Relaxed structures: In0.375Al0.625N/Al0.125Ga0.875N on In0.375Al0.625N(0001)

Each layer is strained to the substrate's lattice, and an alloy is one quasirandom cell.

Bulk Al0.125Ga0.875N, strained in its (0001) plane (Al0.125Ga0.875N), relaxed in r2SCAN+rVV10:
{"group": "Cm", "cell": {"a": 11.317, "b": 6.534, "c": 10.165, "beta": 90.0}, "sites": [["Al", "2a", 0.1669, 0, 0.1239], ["Al", "2a", 0.3329, 0, 0.3715], ["Ga", "2a", 0.1665, 0.5, 0.6227], ["Ga", "2a", 0.1666, 0.5, 0.1226], ["Ga", "2a", 0.1672, 0, 0.6218], ["Ga", "2a", 0.333, 0, 0.8739], ["Ga", "2a", 0.3335, 0.5, 0.3726], ["Ga", "2a", 0.3335, 0.5, 0.8727], ["Ga", "4b", 0.0834, 0.2493, 0.8737], ["Ga", "4b", 0.0836, 0.2492, 0.3716], ["Ga", "4b", 0.4164, 0.2488, 0.6217], ["Ga", "4b", 0.4166, 0.2495, 0.1236], ["N", "2a", 0.1664, 0.5, 0.8157], ["N", "2a", 0.1667, 0.5, 0.3146], ["N", "2a", 0.1669, 0, 0.8142], ["N", "2a", 0.1705, 0, 0.3114], ["N", "2a", 0.3295, 0, 0.0667], ["N", "2a", 0.3331, 0, 0.5589], ["N", "2a", 0.3333, 0.5, 0.5651], ["N", "2a", 0.3336, 0.5, 0.0652], ["N", "4b", 0.0834, 0.2497, 0.5642], ["N", "4b", 0.0851, 0.244, 0.0672], ["N", "4b", 0.4149, 0.2445, 0.3165], ["N", "4b", 0.4167, 0.2492, 0.8148]]}

A superlattice of the two layers (20 Al, 20 Ga, 8 In and 48 N atoms), relaxed in r2SCAN:
96
Lattice="6.534 0 0 -3.267 5.6586 0 0 0 31.0638" pbc="T T T"
N 1.791 0.883 0.7
N 4.775 0.882 0.717
N 0.017 3.934 0.701
N 3.279 3.772 0.789
In 0.021 1.877 1.299
Al -1.622 4.749 1.306
Al 1.653 4.746 1.326
Al 3.278 1.875 1.354
N -1.745 4.817 3.2
N 1.78 4.809 3.241
N 3.277 1.886 3.297
N 0.026 1.74 3.419
Al 3.305 3.796 3.843
Al 1.641 0.929 3.936
Al 4.924 0.956 3.911
In 0 3.804 3.881
N 4.918 1.076 5.816
N 3.418 3.72 5.758
N 1.643 0.929 5.88
N -0.112 3.709 5.987
Al 3.294 1.906 6.381
Al -0.008 1.902 6.484
Al -1.622 4.694 6.49
In 1.672 4.71 6.515
N 3.265 1.921 8.246
N -0.007 2.042 8.428
N -1.525 4.639 8.399
N 1.517 4.639 8.64
In 1.656 0.949 9.145
In 4.866 0.983 9.205
Al -0.032 3.789 9.163
In 3.297 3.748 9.269
N -0.041 3.924 11.162
N 1.764 0.879 11.322
N 4.733 0.89 11.359
N 3.253 3.756 11.444
In -0.011 1.899 11.894
Al -1.645 4.735 11.907
Al 1.596 4.731 11.885
Al 3.245 1.869 11.993
N -1.767 4.793 13.813
N 1.727 4.786 13.801
N 3.245 1.875 13.922
N -0.016 1.734 14.021
Al 3.247 3.791 14.433
Al 1.611 0.921 14.516
Al 4.887 0.918 14.505
In -0.018 3.794 14.52
N 1.59 0.938 16.434
N 4.916 0.938 16.427
N 3.253 3.771 16.368
N -0.013 3.721 16.64
Ga 3.254 1.879 17.019
Al -0.014 1.851 17.066
Ga -1.667 4.707 17.089
Ga 1.64 4.709 17.088
N -0.009 1.896 18.98
N 3.259 1.879 18.992
N -1.622 4.686 19.048
N 1.604 4.686 19.047
Ga 1.622 0.936 19.606
Ga 4.896 0.936 19.607
Al -0.008 3.749 19.579
Ga 3.259 3.758 19.631
N -0.005 3.759 21.502
N 1.63 0.938 21.57
N 4.895 0.937 21.57
N 3.263 3.761 21.59
Ga -0.004 1.886 22.162
Ga 3.263 1.874 22.18
Ga -1.625 4.705 22.161
Ga 1.617 4.704 22.161
N 0 1.885 24.127
N 3.267 1.876 24.148
N -1.625 4.713 24.134
N 1.625 4.713 24.133
Ga 1.627 0.94 24.749
Ga 4.909 0.94 24.748
Ga 0.001 3.763 24.749
Ga 3.267 3.772 24.722
N 1.595 0.964 26.725
N 4.949 0.964 26.724
N 0.005 3.727 26.717
N 3.271 3.779 26.682
Al 0.005 1.893 27.324
Ga 3.273 1.894 27.277
Ga -1.63 4.71 27.298
Ga 1.639 4.711 27.297
N 3.279 1.905 29.224
N 0.009 1.939 29.254
N -1.594 4.692 29.262
N 1.614 4.694 29.261
Ga 1.669 0.942 29.82
Ga 4.887 0.94 29.829
Al 0.011 3.803 29.852
Ga 3.276 3.773 29.871

A superlattice of the two layers (19 Al, 21 Ga, 8 In and 48 N atoms), relaxed in r2SCAN:
96
Lattice="6.534 0 0 -3.267 5.6586 0 0 0 31.0638" pbc="T T T"
N 0.025 1.736 0.667
N -1.748 4.812 0.662
N 1.783 4.803 0.71
N 3.275 1.888 0.757
Al 1.626 0.938 1.32
Al 4.939 0.965 1.294
In 0.001 3.771 1.259
Al 3.307 3.793 1.283
N 4.939 1.095 3.2
N 3.42 3.726 3.181
N 1.633 0.944 3.269
N -0.108 3.707 3.372
Al 3.301 1.91 3.771
Al -0.002 1.913 3.898
Al -1.615 4.699 3.88
In 1.668 4.724 3.899
N 3.279 1.915 5.636
N -0.001 2.046 5.832
N -1.511 4.64 5.79
N 1.526 4.64 6.025
In 1.665 0.949 6.53
In 4.874 0.979 6.605
In 3.306 3.748 6.649
Al -0.019 3.793 6.56
N -0.023 3.927 8.557
N 1.781 0.878 8.697
N 4.75 0.888 8.758
N 3.266 3.757 8.829
In 0.011 1.897 9.277
Al -1.631 4.739 9.289
Al 1.614 4.73 9.288
Al 3.255 1.869 9.375
N -1.755 4.802 11.187
N 1.745 4.786 11.218
N 3.25 1.874 11.294
N 0.008 1.728 11.401
Al 3.284 3.778 11.819
Al 1.628 0.919 11.918
Al 4.896 0.945 11.879
In -0.025 3.785 11.893
N 3.403 3.696 13.739
N 4.889 1.073 13.78
N 1.637 0.918 13.857
N -0.134 3.692 14.004
Al 3.277 1.887 14.398
Al -0.023 1.864 14.452
Al -1.653 4.694 14.474
In 1.666 4.713 14.465
N 3.256 1.883 16.326
N -0.017 1.898 16.374
N -1.631 4.686 16.387
N 1.588 4.683 16.59
Ga 1.622 0.934 16.982
Ga 4.882 0.953 17.03
Al -0.035 3.746 17.005
Ga 3.268 3.747 17.043
N -0.03 3.751 18.918
N 1.625 0.934 18.956
N 4.883 0.946 18.986
N 3.264 3.752 18.997
Ga 1.608 4.7 19.544
Ga -0.01 1.881 19.569
Ga 3.251 1.872 19.594
Ga -1.637 4.706 19.573
N -0.004 1.88 21.531
N -1.635 4.713 21.54
N 1.62 4.708 21.523
N 3.257 1.874 21.556
Ga 4.9 0.933 22.143
Ga -0.004 3.763 22.144
Ga 3.258 3.771 22.13
Ga 1.621 0.937 22.156
N 1.591 0.959 24.126
N 4.941 0.958 24.116
N -0.001 3.726 24.11
N 3.265 3.776 24.095
Al -0.002 1.889 24.707
Ga 3.268 1.884 24.682
Ga -1.629 4.709 24.703
Ga 1.628 4.711 24.702
N 0.002 1.935 26.619
N 3.273 1.889 26.635
N -1.59 4.693 26.672
N 1.599 4.695 26.671
Ga 4.905 0.949 27.233
Ga 1.638 0.951 27.223
Ga 3.27 3.769 27.24
Al 0.007 3.769 27.255
N 1.652 0.956 29.175
N 4.903 0.953 29.193
N 0.014 3.775 29.183
N 3.275 3.766 29.198
Ga 0.016 1.867 29.783
Ga 3.272 1.887 29.828
Ga -1.64 4.739 29.777
Ga 1.665 4.734 29.802
